Relaxed structures: amorphous La75Zr19Al6 oxynitride with 46% N

A learned potential made each cell by melting and quenching, and DFT then relaxed it at 0 K.

A cell of the glass, with its volume free (Al3La33N26O31Zr8), relaxed in r2SCAN+rVV10:
101
Lattice="11.9843 0 0 0 11.9843 0 0 0 11.9843" pbc="T T T"
Zr 8.447 4.033 0.282
La 3.83 4.396 0.259
La 6.285 1.444 0.414
O 6.24 4.042 0.443
La 6.576 6.906 0.355
N 7.593 11.411 0.472
La 2.136 0.998 0.63
La 0.448 3.985 0.558
O 3.314 10.991 0.735
N 2.812 6.614 0.988
N 8.674 5.864 1.229
Zr 0.875 7.257 1.249
O 11.869 1.813 1.318
O 0.527 9.351 1.285
La 5.479 10.174 1.626
O 2.55 3.167 1.703
O 7.251 8.623 1.828
La 9.118 10.187 2.017
N 8.515 2.925 2.061
N 0.049 5.641 2.261
O 5.749 6.203 2.505
N 5.367 1.778 2.666
O 2.051 0.507 2.938
La 2.006 10.158 2.859
La 6.528 4.066 3.092
N 4.085 9.06 3.134
La 9.935 4.944 3.203
La 3.657 6.824 3.214
N 9.417 0.182 3.382
O 1.221 7.776 3.527
La 11.683 1.075 3.569
Al 8.858 1.919 3.568
O 6.567 10.736 3.78
La 3.231 2.626 3.856
Al 0.691 6.101 3.967
La 7.299 7.68 4.055
O 9.45 9.057 4.087
Zr 6.062 0.694 4.195
O 2.135 5.255 4.625
O 8.05 5.537 4.553
O 0.238 10.922 4.621
N 10.212 2.882 4.689
N 7.491 2.061 4.983
O 1.318 2.13 5.06
O 5.006 4.039 5.051
N 11.291 6.083 5.192
La 11.644 8.759 5.297
La 4.607 9.726 5.286
N 4.347 0.632 5.395
La 8.708 10.937 5.441
N 5.541 7.726 5.866
O 2.289 9.374 5.883
La 1.96 0.041 6.029
Al 9.111 2.341 6.092
La 0.421 3.906 6.233
Zr 6.362 3.303 6.554
La 9.312 5.8 6.606
La 3.964 5.886 6.582
N 6.654 10.897 6.708
O 9.589 0.743 6.774
N 8.84 8.272 6.91
Zr 5.159 0.156 7.281
N 8.361 3.42 7.454
O 2.334 4.417 7.626
O 5.805 5.008 7.573
O 1.311 1.514 7.767
La 6.732 8.702 7.846
N 0.14 9.693 7.844
N 3.512 11.045 7.922
N 5.626 2.077 8.02
Zr 2.152 9.305 7.961
N 11.09 4.955 8.242
O 2.755 7.356 8.347
La 11.437 0.272 8.503
La 10.108 8.722 8.712
La 8.015 0.904 8.768
La 2.948 2.55 8.976
La 1.071 5.698 9.294
Zr 9.78 3.82 9.377
N 10.141 1.801 9.454
N 9.422 10.861 9.479
O 6.425 11.073 9.62
La 6.354 4.248 9.715
O 7.928 8.263 10.046
O 2.326 9.591 10.072
N 8.304 5.207 10.258
La 4.206 11.041 10.415
N 2.109 3.999 10.65
O 4.974 5.95 10.725
O 7.73 2.353 10.808
Zr 7.977 10.193 10.792
La 3.404 7.63 10.854
O 0.296 0.142 10.97
O 4.087 1.441 11.075
La 0.118 9.827 11.093
N 0.238 7.19 11.235
La 9.765 6.854 11.43
N 10.383 3.757 11.466
O 5.201 8.96 11.473
La 10.181 1.267 11.743
O 9.776 9.287 11.842

A cell of the glass, with its volume free (Al2La32N26O30Zr9), relaxed in r2SCAN+rVV10:
99
Lattice="12.0691 0 0 0 12.0691 0 0 0 12.0691" pbc="T T T"
O 7.463 1.755 0.144
N 3.455 9.353 0.19
O 5.124 12.015 0.44
O 6.729 7.085 0.511
N 11.167 3.461 0.623
O 2.272 3.572 0.716
La 9.585 1.883 1.239
O 8.46 4.431 1.228
N 10.848 6.322 1.295
O 0.793 8.975 1.509
La 2.824 1.327 1.58
N 9.189 9.54 1.633
Al 10.173 4.675 1.74
La 6.189 3.964 1.866
La 7.188 8.306 2.451
La 2.91 9.332 2.487
O 4.668 2.37 2.601
La 10.971 8.103 2.68
La 5.67 0.125 2.82
La 0.99 4.067 2.753
O 6.088 5.936 3.247
N 3.401 11.497 3.156
O 10.534 0.937 3.254
N 1.48 2.092 3.429
N 10.412 4.083 3.527
La 8.908 11.246 3.516
N 7.901 1.762 3.688
N 6.741 10.288 3.691
O 2.914 5.004 3.965
N 8.761 7.681 4.23
O 4.092 7.932 4.317
La 0.375 0.207 4.504
Zr 9.797 2.43 4.531
La 7.835 5.596 4.743
Zr 4.548 5.903 4.712
La 3.422 2.594 4.864
O 11.818 7.453 4.871
N 1.597 10.096 5.18
N 5.089 0.883 5.259
Zr 6.663 2.139 5.317
Zr 3.328 11.315 5.309
N 5.482 3.99 5.372
O 10.085 11.123 5.489
La 1.931 7.876 5.596
La 6.119 9.105 5.641
La 10.991 5.479 5.685
O 11.08 1.705 6.026
La 9.889 8.86 6.031
O 8.83 3.681 6.053
O 6.324 6.731 6.097
N 2.134 0.696 6.185
O 3.678 5.97 6.648
N 4.43 10.338 6.814
N 7.475 1.349 7.07
N 0.42 4.724 7.109
La 1.063 2.426 7.494
Zr 4.921 4.435 7.502
N 9.877 6.776 7.502
O 7.748 9.435 7.454
La 9.859 0.277 7.649
Al 8.113 3.017 7.592
O 3.773 2.791 7.713
La 5.171 0.608 7.823
La 1.069 10.707 7.843
O 1.864 8.211 7.858
N 6.844 4.211 8.211
N 11.024 9.885 8.179
La 7.561 6.556 8.26
La 1.931 5.9 8.618
La 4.044 8.982 8.594
O 11.971 0.746 8.702
O 9.315 2.702 8.863
Zr 10.581 8.031 9.022
La 10.788 4.611 9.058
O 4.134 5.144 9.322
Zr 7.271 9.591 9.425
N 6.02 7.949 9.476
O 2.335 10.237 9.789
N 5.383 10.954 9.805
N 1.036 3.708 9.879
O 5.713 1.808 9.969
O 8.718 5.382 10.101
N 11.762 6.718 10.077
N 8.94 8.53 10.196
La 7.383 3.541 10.543
O 8.105 11.291 10.51
La 3.551 3.17 10.654
La 0.305 1.614 10.952
Zr 6.477 0.331 11.087
O 2.506 6.658 11.07
Zr 3.694 11.1 11.152
N 2.582 0.838 11.266
La 4.885 6.732 11.269
La 1.404 8.622 11.349
La 9.902 10.368 11.66
O 5.448 4.347 11.789
La 0.611 5.22 11.843
La 8.914 6.755 11.887
O 10.733 0.357 12.039

A cell of the glass, with its volume free (Al3La33N26O31Zr8), relaxed in r2SCAN+rVV10:
101
Lattice="12.1147 0 0 0 12.1147 0 0 0 12.1147" pbc="T T T"
Zr 3.778 5.242 0.055
La 10.184 1.387 0.219
La 7.556 11.413 0.426
O 3.436 11.844 0.56
N 1.624 4.773 0.799
O 4.258 3.452 1.013
O 4.035 7.068 0.973
La 6.846 4.453 1.74
O 12.047 2.518 1.758
O 7.357 6.716 1.962
O 0.483 10.384 2.068
La 1.423 0.517 2.184
La 0.797 7.774 2.234
N 9.478 0.88 2.335
O 7.96 9.954 2.26
O 5.46 1.616 2.409
La 10.195 10.666 2.66
Al 4.267 3.005 2.765
Zr 1.181 4.154 2.926
O 8.737 3.772 2.957
Zr 7.267 8.337 3.209
La 4.798 11.408 3.186
N 2.557 2.623 3.32
La 4.062 6.673 3.376
N 5.235 4.44 3.455
N 10.964 8.311 3.47
Zr 10.815 2.148 3.573
N 1.816 5.936 3.594
N 5.353 8.885 3.604
La 7.583 1.617 3.79
O 2.257 8.592 4.047
N 12.073 0.657 4.209
La 9.557 5.61 4.156
N 11.623 3.973 4.353
N 2.965 11.587 4.475
La 0.938 10.428 4.569
N 6.182 12.021 4.938
N 8.245 7.938 4.955
O 9.75 10.585 5.053
O 9.476 1.778 5.15
Zr 10.24 8.558 5.348
La 2.175 1.506 5.542
La 1.329 7.034 5.652
La 4.201 9.221 5.712
O 7.849 5.089 5.789
La 5.501 4.301 5.852
O 10.951 6.605 5.93
O 3.824 6.839 5.887
O 6.866 2.327 6.211
Al 5.622 1.04 6.313
La 7.523 10.513 6.259
La 10.708 0.201 6.428
O 4.252 2.185 6.424
N 0.167 9.142 6.478
La 12.038 4.261 6.902
La 8.851 3.32 6.985
O 0.952 12.001 7.23
La 7.439 7.071 7.297
N 5.984 9.028 7.347
O 9.212 8.667 7.545
O 1.627 2.833 7.624
N 10.93 2.281 7.654
O 5.753 0.087 7.792
O 2.924 9.191 7.81
O 8.812 11.768 7.945
O 1.174 6.293 8.034
N 5.345 5.151 8.084
O 10.189 5.169 8.107
Zr 1.095 10.162 8.07
La 11.13 7.488 8.299
La 3.707 6.891 8.512
La 3.523 3.24 8.885
La 4.959 10.313 9.049
La 0.325 1.518 9.132
O 8.062 3.41 9.223
La 7.315 1.069 9.328
N 11.589 9.908 9.278
La 9.107 10.088 9.516
Zr 6.436 4.64 9.741
N 7.63 6.378 9.782
O 5.528 2.578 9.921
La 9.738 4.796 10.241
O 2.322 10.897 10.218
N 3.119 5.276 10.275
O 4.667 8.29 10.38
N 6.906 10.904 10.378
O 10.828 6.758 10.505
N 11.854 3.46 10.736
N 2.711 1.942 10.786
La 0.898 6.097 10.909
Al 2.31 0.201 11.292
La 6.612 7.392 11.559
La 12.089 10.255 11.561
N 5.903 5.207 11.712
O 7.641 1.49 11.756
N 0.578 0.556 11.941
N 9.762 11.123 11.879
La 4.965 1.661 11.985
Zr 1.12 2.906 12.025
N 1.335 8.215 12.01
La 3.339 9.128 12.085

A cell of the glass, with its volume free (Al3La33N26O31Zr8), relaxed in r2SCAN+rVV10:
101
Lattice="11.9943 0 0 0 11.9943 0 0 0 11.9943" pbc="T T T"
N 2.737 5.636 0.225
Zr 0.708 10.196 0.192
N 5.445 2.399 0.336
La 10.16 7.891 0.447
N 5.103 7.966 0.389
La 0.809 1.485 0.521
O 5.075 11.225 0.644
N 1.821 8.444 0.894
O 8.534 6.222 0.978
La 7.006 4.128 1.143
N 11.065 9.994 1.345
N 1.914 11.523 1.279
O 11.126 3.353 1.48
O 11.895 6.235 1.492
La 6.755 0.534 1.689
O 9.209 0.509 1.782
La 3.701 9.721 1.754
O 3.453 3.795 2.103
La 3.954 6.231 2.374
La 6.965 7.86 2.411
La 1.102 4.345 2.628
O 6.157 5.722 2.697
O 7.344 10.25 2.696
La 0.518 8.089 3.004
O 0.914 1.908 3.065
La 9.594 5.41 3.098
O 9.644 7.901 3.078
O 8.262 3.35 3.158
La 9.673 10.496 3.186
La 10.267 2.131 3.311
O 4.949 8.249 3.516
O 2.358 9.635 3.708
La 1.046 11.527 3.735
O 5.99 0.879 3.812
La 3.692 2.124 3.783
N 2.016 6.592 3.969
O 10.801 0.222 4.417
O 11.496 4.576 4.438
N 11.508 9.459 4.782
N 2.314 3.862 5.08
N 8.804 6.061 5.187
Zr 9.813 7.933 5.206
La 6.636 10.747 5.214
O 2.423 0.675 5.285
La 3.394 8.456 5.319
La 7.194 2.572 5.504
Zr 1.267 5.639 5.623
O 4.847 2.388 5.768
O 9.847 2.505 5.901
N 8.332 9.13 5.912
La 0.829 2.352 6.072
N 11.494 7.004 6.284
Al 0.182 8.809 6.386
N 4.694 10.195 6.38
La 9.99 0.188 6.694
N 7.587 0.456 6.733
La 10.065 4.769 6.705
La 7.02 6.586 6.715
O 2.927 6.247 6.811
La 4.081 4.159 6.994
La 3.967 0.606 7.132
N 6.575 4.344 7.165
O 0.349 4.422 7.406
N 1.786 8.693 7.397
O 2.541 2.425 7.728
O 11.144 9.566 7.707
O 0.04 0.672 7.968
Al 2.775 7.307 8.281
Zr 4.741 9.678 8.345
N 8.644 6.845 8.379
La 8.851 9.196 8.396
La 11.695 7.215 8.82
Zr 7.345 0.211 8.872
N 6.671 10.249 8.867
La 1.097 10.577 8.878
O 5.634 1.374 9.037
N 4.522 7.666 8.967
N 9.454 0.358 9.208
N 3.477 11.097 9.16
La 1.656 3.834 9.403
Al 11.222 0.972 9.541
La 6.33 3.565 9.56
O 3.951 4.048 9.62
N 1.874 6.516 9.685
O 11.63 2.579 10.22
La 7.67 6.449 10.592
O 0.244 8.815 10.584
N 8.196 4.172 10.914
O 11.14 6.235 10.857
Zr 4.182 6.718 10.945
N 11.94 11.823 10.894
La 4.255 0.623 10.955
N 8.608 8.961 11.072
O 7.273 11.948 11.116
La 6.375 9.731 11.232
O 2.549 2.373 11.324
La 10.378 4.142 11.442
N 5.511 5.23 11.433
La 9.521 11.415 11.568
Zr 1.16 6.855 11.747
Zr 3.943 3.778 11.984

A cell of the glass, with its volume free (Al2La32N26O30Zr9), relaxed in r2SCAN+rVV10:
99
Lattice="12.1267 0 0 0 12.1267 0 0 0 12.1267" pbc="T T T"
N 7.054 0.923 0.12
N 5.744 3.991 0.093
La 0.315 6.215 0.126
N 2.388 7.093 0.57
La 1.662 0.913 0.744
O 0.298 10.775 0.734
La 4.883 11.692 1.154
O 7.184 7.196 1.3
La 7.675 4.803 1.361
La 4.774 7 1.384
La 2.165 9.387 1.382
O 4.982 9.341 1.56
Zr 4.63 3.084 1.658
O 9.058 11.668 1.881
Zr 7.76 1.121 2.03
La 7.712 9.569 2.026
O 2.574 2.773 2.214
O 0.071 5.294 2.306
N 8.87 2.869 2.39
La 11.106 11.111 2.619
O 0.126 1.261 2.668
N 4.521 4.92 2.657
N 5.915 2.039 2.833
La 11.141 3.348 2.846
N 3.031 11.465 2.775
N 6.479 11.423 3.172
La 2.325 5.162 3.254
O 0.734 9.633 3.38
O 9.628 9.3 3.46
O 3.904 7.552 3.725
O 7.636 5.523 3.773
Zr 2.115 1.581 3.92
La 4.877 9.623 4.105
Al 1.92 10.75 4.06
O 6.902 8.421 4.253
Zr 5.718 0.735 4.516
La 8.925 7.362 4.451
La 5.451 5.977 4.626
La 7.945 3.404 4.733
N 1.335 3.178 4.829
N 1.153 12.086 5.051
O 3.771 1.471 5.198
N 10.403 3.713 5.219
N 7.479 1.183 5.382
O 2.608 9.741 5.416
La 8.153 10.824 5.425
La 11.388 1.364 5.478
O 2.948 5.585 5.561
N 10.381 11.431 5.829
La 11.946 9.727 5.937
La 0.217 5.123 5.963
O 5.666 4.032 6.113
N 5.463 11.18 6.127
N 8.938 8.347 6.593
La 3.325 3.395 6.705
La 2.981 7.627 6.684
La 3.016 11.763 6.689
O 5.718 6.937 6.905
Al 10.073 3.596 7.083
N 0.573 7.279 7.102
O 8.326 3.843 7.262
N 10.539 1.836 7.724
Zr 7.24 7.985 7.702
La 7.4 1.591 7.781
O 1.513 4.373 7.797
N 8.145 11.465 7.943
O 2.32 1.547 7.999
Zr 10.169 11.771 7.995
La 6.28 4.817 8.138
N 10.948 4.895 8.123
N 11.499 10.132 8.205
Zr 5.807 10.895 8.223
La 10.592 7.799 8.324
N 3.789 10.5 8.627
Zr 1.06 6.089 8.945
O 8.071 6.552 8.911
N 2.936 6.842 9.03
La 0.506 2.574 9.098
O 4.515 3.721 9.074
N 6.509 9.157 9.223
N 5.834 0.53 9.446
O 7.415 3.141 9.745
La 9.319 4.477 9.822
La 3.363 0.412 9.977
O 10.191 11.846 10.127
O 11.94 7.263 10.182
La 3.942 8.72 10.208
La 0.055 10.828 10.505
O 1.208 4.733 10.638
N 1.002 0.859 10.671
La 8.034 11.434 10.683
La 3.71 5.046 10.764
Zr 5.986 2.212 11.056
O 5.227 6.893 11.072
La 7.509 7.518 11.133
O 9.104 5.609 11.734
O 3.055 10.68 11.678
O 8.225 9.534 11.88
N 4.09 1.607 12.04

A cell of the glass, with its volume free (Al3La34N27O31Zr8), relaxed in r2SCAN+rVV10:
103
Lattice="12.0727 0 0 0 12.0727 0 0 0 12.0727" pbc="T T T"
La 0.391 5.566 0.054
N 9.529 10.178 0.065
La 7.017 9.671 0.334
Zr 9.901 0.148 0.429
N 3.097 9.903 0.516
Zr 0.904 2.156 1.006
O 9.026 7.559 1.114
N 11.7 0.463 1.395
N 2.731 1.22 1.416
La 6.593 2.948 1.401
N 1.874 4.033 1.52
O 5.717 11.275 1.494
O 7.998 4.853 1.628
N 8.666 1.21 1.722
N 11.117 3.611 1.675
N 4.545 7.384 1.709
N 4.711 4.279 1.803
Zr 3.273 5.665 1.963
N 0.036 9.466 2.142
N 0.042 6.321 2.274
La 4.355 9.545 2.677
O 6.959 9.132 2.763
La 9.84 9.244 2.778
La 9.9 5.728 2.949
La 6.532 6.601 2.902
La 1.217 11.438 2.935
La 7.1 12.014 3.163
La 10.526 1.976 3.308
La 3.481 2.55 3.284
Zr 0.685 4.349 3.262
Zr 0.803 8.038 3.345
O 5.881 1.966 3.387
N 0.973 2.176 3.755
N 2.387 5.381 3.946
N 2.339 9.328 3.922
O 8.869 10.731 4.26
N 8.513 7.194 4.567
O 6.365 4.996 4.652
N 11.003 4.435 4.782
N 11.449 8.393 4.765
O 5.087 10.459 4.884
O 5.426 7.527 4.978
O 11.924 11.427 4.982
La 7.085 9.264 5.147
O 7.079 0.424 5.47
O 9.266 2.255 5.464
La 6.715 2.767 5.524
La 4.089 5.465 5.575
O 4.359 3.195 5.873
La 3.349 8.921 5.948
Al 11.973 9.886 5.883
La 0.851 1.208 6.102
Zr 7.294 6.194 6.098
Al 9.794 3.824 6.158
Zr 10.012 7.944 6.263
La 9.286 11.981 6.259
La 0.482 5.171 6.586
La 5.35 11.818 6.824
N 8.201 4.578 6.899
N 2.909 0.35 6.964
O 1.321 9.649 6.965
O 2.529 6.649 7.067
O 7.981 7.91 7.144
N 10.531 9.757 7.1
O 5.692 6.021 7.513
N 11.109 6.784 7.519
O 1.329 3.099 7.6
O 10.752 3.909 7.663
O 11.172 0.71 7.803
O 4.658 9.756 7.83
O 6.054 1.932 7.993
La 3.483 2.368 8.099
N 7.843 11.306 8.193
La 6.423 4.13 8.787
La 0.397 8.289 8.764
La 2.577 10.933 8.822
La 3.818 6.668 9.047
La 6.839 9.111 8.987
La 9.576 5.769 9.061
La 10.256 11.058 9.233
La 11.656 2.509 9.299
O 4.151 4.358 9.514
O 0.369 10.578 9.795
O 3.371 0.74 9.851
La 7.212 0.806 9.866
N 2.299 8.157 10.149
N 8.466 7.844 10.386
N 7.862 4.608 10.51
O 10.903 4.551 10.567
N 9.721 1.188 10.693
N 5.412 7.859 10.715
O 6.278 11.004 10.736
O 1.175 2.784 11.144
O 11.365 7.841 11.159
O 5.575 2.121 11.542
La 3.505 3.467 11.614
La 7.165 6.413 11.715
Al 9.714 8.318 11.66
Zr 3.675 8.032 11.814
O 2.846 5.989 11.946
La 9.45 3.426 12
La 0.704 9.693 11.968
La 4.179 12.056 11.993
